Relaxed crystal structures

YPtAuZn (F-43m), relaxed in r2SCAN+rVV10:
{"group": "F-43m", "cell": {"a": 6.652}, "sites": [["Y", "4a", 0, 0, 0], ["Zn", "4b", 0.5, 0.5, 0.5], ["Pt", "4c", 0.25, 0.25, 0.25], ["Au", "4d", 0.75, 0.75, 0.75]]}

YPtAuCd (F-43m), relaxed in r2SCAN+rVV10:
{"group": "F-43m", "cell": {"a": 6.801}, "sites": [["Y", "4a", 0, 0, 0], ["Cd", "4b", 0.5, 0.5, 0.5], ["Pt", "4c", 0.25, 0.25, 0.25], ["Au", "4d", 0.75, 0.75, 0.75]]}

YCuAu2 (Pmmn), relaxed in r2SCAN+rVV10:
{"group": "Pmmn", "origin": 2, "cell": {"a": 6.116, "b": 4.789, "c": 5.026}, "sites": [["Y", "2a", 0.25, 0.25, 0.6564], ["Cu", "2b", 0.25, 0.75, 0.2917], ["Au", "4f", -0.0028, 0.25, 0.1702]]}

Y2Rh3AuCd2 (P-4m2), relaxed in r2SCAN+rVV10:
{"group": "P-4m2", "cell": {"a": 4.683, "c": 6.681}, "sites": [["Au", "1a", 0, 0, 0], ["Rh", "1b", 0.5, 0.5, 0], ["Rh", "1c", 0.5, 0.5, 0.5], ["Rh", "1d", 0, 0, 0.5], ["Y", "2g", 0, 0.5, 0.259], ["Cd", "2g", 0, 0.5, 0.7445]]}

Y2Rh3AuZn2 (P4/mmm), relaxed in r2SCAN+rVV10:
{"group": "P4/mmm", "cell": {"a": 3.216, "c": 13.16}, "sites": [["Au", "1a", 0, 0, 0], ["Y", "2h", 0.5, 0.5, 0.1596], ["Rh", "2g", 0, 0, 0.2889], ["Zn", "2h", 0.5, 0.5, 0.3972], ["Rh", "1b", 0, 0, 0.5]]}

Y2Rh3AuHg2 (P-4m2), relaxed in r2SCAN+rVV10:
{"group": "P-4m2", "cell": {"a": 4.401, "c": 7.578}, "sites": [["Au", "1a", 0, 0, 0], ["Rh", "1b", 0.5, 0.5, 0], ["Rh", "1c", 0.5, 0.5, 0.5], ["Rh", "1d", 0, 0, 0.5], ["Y", "2g", 0, 0.5, 0.2627], ["Hg", "2g", 0, 0.5, 0.7387]]}

Y2Rh3AuHg2 (Pmmm), relaxed in r2SCAN+rVV10:
{"group": "Pmmm", "cell": {"a": 4.362, "b": 4.311, "c": 7.69}, "sites": [["Au", "1b", 0.5, 0, 0], ["Rh", "1e", 0, 0.5, 0], ["Rh", "1d", 0.5, 0, 0.5], ["Rh", "1g", 0, 0.5, 0.5], ["Y", "2q", 0, 0, 0.263], ["Hg", "2t", 0.5, 0.5, 0.2592]]}

Y2Rh2IrAuHg2 (Pmmm), relaxed in r2SCAN+rVV10:
{"group": "Pmmm", "cell": {"a": 4.338, "b": 4.317, "c": 7.75}, "sites": [["Au", "1b", 0.5, 0, 0], ["Rh", "1e", 0, 0.5, 0], ["Rh", "1d", 0.5, 0, 0.5], ["Ir", "1g", 0, 0.5, 0.5], ["Y", "2q", 0, 0, 0.2628], ["Hg", "2t", 0.5, 0.5, 0.2584]]}

YRh2Hg (P4/mmm), relaxed in r2SCAN+rVV10:
{"group": "P4/mmm", "cell": {"a": 4.329, "c": 3.731}, "sites": [["Y", "1a", 0, 0, 0], ["Rh", "2e", 0, 0.5, 0.5], ["Hg", "1c", 0.5, 0.5, 0]]}

Y2Rh3AuHg2 (Pmmm), relaxed in r2SCAN+rVV10:
{"group": "Pmmm", "cell": {"a": 8.745, "b": 4.335, "c": 3.817}, "sites": [["Au", "1c", 0, 0, 0.5], ["Hg", "1e", 0, 0.5, 0], ["Rh", "1d", 0.5, 0, 0.5], ["Hg", "1f", 0.5, 0.5, 0], ["Y", "2i", 0.263, 0, 0], ["Rh", "2l", 0.2491, 0.5, 0.5]]}

Y2Rh3AuHg2 (Pm), relaxed in r2SCAN+rVV10:
{"group": "Pm", "cell": {"a": 6.129, "b": 4.862, "c": 5.799, "beta": 122.64}, "sites": [["Y", "1a", 0.3333, 0, 0.6667], ["Hg", "1a", 0.8176, 0, 0.6445], ["Au", "1a", 0.3, 0, 0.1387], ["Rh", "1a", 0.8284, 0, 0.1402], ["Y", "1b", 0.629, 0.5, 0.2515], ["Hg", "1b", 0.1343, 0.5, 0.2791], ["Rh", "1b", 0.6548, 0.5, 0.7827], ["Rh", "1b", 0.124, 0.5, 0.7789]]}

Y2Rh3AuHg2 (Cmmm), relaxed in r2SCAN+rVV10:
{"group": "Cmmm", "cell": {"a": 7.724, "b": 8.594, "c": 4.355}, "sites": [["Y", "4g", 0.2675, 0, 0], ["Rh", "2c", 0.5, 0, 0.5], ["Rh", "4i", 0, 0.2413, 0], ["Au", "2d", 0, 0, 0.5], ["Hg", "4f", 0.25, 0.25, 0.5]]}
